Relaxed surfaces of UMgPt6 (P4/mmm)

Miller indices refer to the conventional cell with roughly a = 5.7 Å, c = 4.0 Å. A slab's termination, or an adsorbate's site, needn't be the most stable one. Unless it was free, the lattice is the bulk crystal's, which may come from another functional.

A (100) slab (4 Mg, 24 Pt and 4 U atoms), relaxed in RPBE:
32
Lattice="5.7558 0 0 0 8.2255 0 0 0 26.9319" pbc="T T F"
Mg 2.878 0 7.827
Pt 0 0 7.946
Pt 1.437 2.051 9.177
Pt 4.319 2.051 9.177
Pt 1.437 6.175 9.177
Pt 4.319 6.175 9.177
U 0 4.113 10.415
Pt 2.878 4.113 10.525
U 0 0 10.614
Pt 2.878 0 10.735
Pt 1.421 2.106 12.028
Pt 4.334 2.106 12.028
Pt 1.421 6.12 12.028
Pt 4.334 6.12 12.028
Mg 2.878 4.113 13.437
Pt 0 0 13.457
Mg 2.878 0 13.495
Pt 0 4.113 13.475
Pt 1.421 2.007 14.904
Pt 4.334 2.007 14.904
Pt 1.421 6.218 14.904
Pt 4.334 6.218 14.904
Pt 2.878 4.113 16.197
U 0 4.113 16.318
Pt 2.878 0 16.406
U 0 0 16.517
Pt 1.437 2.062 17.755
Pt 4.319 2.062 17.755
Pt 1.437 6.164 17.755
Pt 4.319 6.164 17.755
Pt 0 4.113 18.986
Mg 2.878 4.113 19.104

A (100) slab with H added as an adsorbate (1 H, 4 Mg, 24 Pt and 4 U atoms), relaxed in RPBE with the first 22 atoms held:
33
Lattice="5.7558 0 0 0 8.2255 0 0 0 26.9319" pbc="T T F"
Mg 2.878 0 6.577
Pt 0 0 6.696
Pt 1.437 2.051 7.927
Pt 4.319 2.051 7.927
Pt 1.437 6.175 7.927
Pt 4.319 6.175 7.927
U 0 4.113 9.165
Pt 2.878 4.113 9.275
U 0 0 9.364
Pt 2.878 0 9.485
Pt 1.421 2.106 10.778
Pt 4.334 2.106 10.778
Pt 1.421 6.12 10.778
Pt 4.334 6.12 10.778
Pt 0 0 12.207
Mg 2.878 0 12.245
Pt 0 4.113 12.225
Mg 2.878 4.113 12.187
Pt 1.421 2.007 13.654
Pt 4.334 2.007 13.654
Pt 1.421 6.218 13.654
Pt 4.334 6.218 13.654
Pt 2.869 4.11 14.941
U 0.008 4.11 15.056
Pt 2.876 0.007 15.168
U 5.749 8.212 15.243
Pt 1.427 2.029 16.54
Pt 4.311 2.072 16.47
Pt 4.348 6.136 16.507
Pt 1.438 6.159 16.493
Pt 0.009 4.098 17.769
Mg 2.908 4.147 17.828
H 0.884 2.593 18.173

A (100) slab with H added as an adsorbate (1 H, 4 Mg, 24 Pt and 4 U atoms), relaxed in RPBE with the first 22 atoms held:
33
Lattice="5.7558 0 0 0 8.2255 0 0 0 26.9319" pbc="T T F"
Mg 2.878 0 6.577
Pt 0 0 6.696
Pt 1.437 2.051 7.927
Pt 4.319 2.051 7.927
Pt 1.437 6.175 7.927
Pt 4.319 6.175 7.927
U 0 4.113 9.165
Pt 2.878 4.113 9.275
U 0 0 9.364
Pt 2.878 0 9.485
Pt 1.421 2.106 10.778
Pt 4.334 2.106 10.778
Pt 1.421 6.12 10.778
Pt 4.334 6.12 10.778
Pt 0 0 12.207
Mg 2.878 0 12.245
Pt 0 4.113 12.225
Mg 2.878 4.113 12.187
Pt 1.421 2.007 13.654
Pt 4.334 2.007 13.654
Pt 1.421 6.218 13.654
Pt 4.334 6.218 13.654
Pt 2.878 4.112 14.952
U 0 4.107 15.052
Pt 2.878 0.003 15.167
U 0 8.206 15.245
Pt 1.432 2.052 16.488
Pt 4.324 2.052 16.488
Pt 1.414 6.128 16.501
Pt 4.342 6.128 16.501
Pt 0 4.062 17.801
Mg 2.878 4.139 17.844
H 0 2.53 18.37

A (100) slab with S added as an adsorbate (4 Mg, 24 Pt, 1 S and 4 U atoms), relaxed in RPBE with the first 22 atoms held:
33
Lattice="5.7558 0 0 0 8.2255 0 0 0 26.9319" pbc="T T F"
Mg 2.878 0 6.577
Pt 0 0 6.696
Pt 1.437 2.051 7.927
Pt 4.319 2.051 7.927
Pt 1.437 6.175 7.927
Pt 4.319 6.175 7.927
U 0 4.113 9.165
Pt 2.878 4.113 9.275
U 0 0 9.364
Pt 2.878 0 9.485
Pt 1.421 2.106 10.778
Pt 4.334 2.106 10.778
Pt 1.421 6.12 10.778
Pt 4.334 6.12 10.778
Pt 0 0 12.207
Mg 2.878 0 12.245
Pt 0 4.113 12.225
Mg 2.878 4.113 12.187
Pt 1.421 2.007 13.654
Pt 4.334 2.007 13.654
Pt 1.421 6.218 13.654
Pt 4.334 6.218 13.654
Pt 2.878 4.083 15.037
Pt 2.878 0.033 15.132
U 0 4.138 15.055
U 0 8.219 15.259
Pt 1.475 6.197 16.479
Pt 4.281 6.197 16.479
Pt 1.516 2.144 16.569
Pt 4.24 2.144 16.569
Pt 0 4.24 17.709
S 0 0.789 17.776
Mg 2.878 4.218 17.902

A (100) slab with S added as an adsorbate (4 Mg, 24 Pt, 1 S and 4 U atoms), relaxed in RPBE with the first 22 atoms held:
33
Lattice="5.7558 0 0 0 8.2255 0 0 0 26.9319" pbc="T T F"
Mg 2.878 0 6.577
Pt 0 0 6.696
Pt 1.437 2.051 7.927
Pt 4.319 2.051 7.927
Pt 1.437 6.175 7.927
Pt 4.319 6.175 7.927
U 0 4.113 9.165
Pt 2.878 4.113 9.275
U 0 0 9.364
Pt 2.878 0 9.485
Pt 1.421 2.106 10.778
Pt 4.334 2.106 10.778
Pt 1.421 6.12 10.778
Pt 4.334 6.12 10.778
Pt 0 0 12.207
Mg 2.878 0 12.245
Pt 0 4.113 12.225
Mg 2.878 4.113 12.187
Pt 1.421 2.007 13.654
Pt 4.334 2.007 13.654
Pt 1.421 6.218 13.654
Pt 4.334 6.218 13.654
Pt 2.846 4.102 14.96
U 5.75 4.116 15.045
Pt 2.914 8.196 15.135
U 0.009 8.217 15.244
Pt 4.352 2.057 16.44
Pt 1.485 1.968 16.514
Pt 1.401 6.146 16.491
Pt 4.331 6.091 16.487
Pt 5.736 4.129 17.834
Mg 2.995 4.212 17.943
S 1.371 2.532 18.827
